Relaxed structures from a DFT study of HfCl4 adsorbed on a free monolayer of WS2

They can include metastable forms and reference structures, such as a clean host or a free molecule. Learned potentials proposed many of the starting structures, and made any amorphous part.

A slab (Cl4HfS32W16), relaxed in r2SCAN+rVV10 with the first atom held:
53
Lattice="12.6823 0 0 -6.3411 10.9832 0 0 0 24" pbc="T T F"
S 1.585 0.915 5
S 4.755 0.914 4.999
S 7.926 0.914 4.998
S 11.097 0.915 4.998
S -0.001 3.66 4.998
S 3.168 3.66 4.995
S 6.34 3.659 4.993
S 9.512 3.66 4.994
S -1.585 6.408 4.998
S 1.583 6.407 4.999
S 4.753 6.408 4.994
S 7.927 6.409 4.993
S -3.171 9.153 4.999
S -0.001 9.153 5.001
S 3.169 9.153 4.999
S 6.34 9.154 4.995
W -0.001 1.83 6.562
W 3.171 1.831 6.561
W 6.34 1.831 6.56
W 9.51 1.832 6.559
W -1.587 4.576 6.559
W 1.585 4.576 6.56
W 4.756 4.577 6.555
W 7.925 4.577 6.554
W -3.171 7.322 6.56
W -0.001 7.322 6.563
W 3.17 7.322 6.56
W 6.34 7.322 6.555
W -4.757 10.067 6.561
W -1.586 10.068 6.563
W 1.585 10.068 6.563
W 4.756 10.067 6.56
S 1.586 0.915 8.123
S 4.755 0.917 8.124
S 7.926 0.917 8.124
S 11.094 0.915 8.122
S -0.002 3.663 8.122
S 3.174 3.664 8.119
S 6.34 3.663 8.119
S 9.506 3.664 8.117
S -1.588 6.405 8.124
S 1.586 6.406 8.124
S 4.757 6.406 8.119
S 7.924 6.406 8.119
S 6.34 9.148 8.119
S -3.173 9.152 8.124
S -0.001 9.153 8.125
S 3.171 9.152 8.124
Cl 10.749 2.941 11.413
Cl 1.839 2.951 11.409
Cl 6.302 10.662 11.412
Hf -0.044 1.857 12.157
Cl -0.044 1.861 14.455
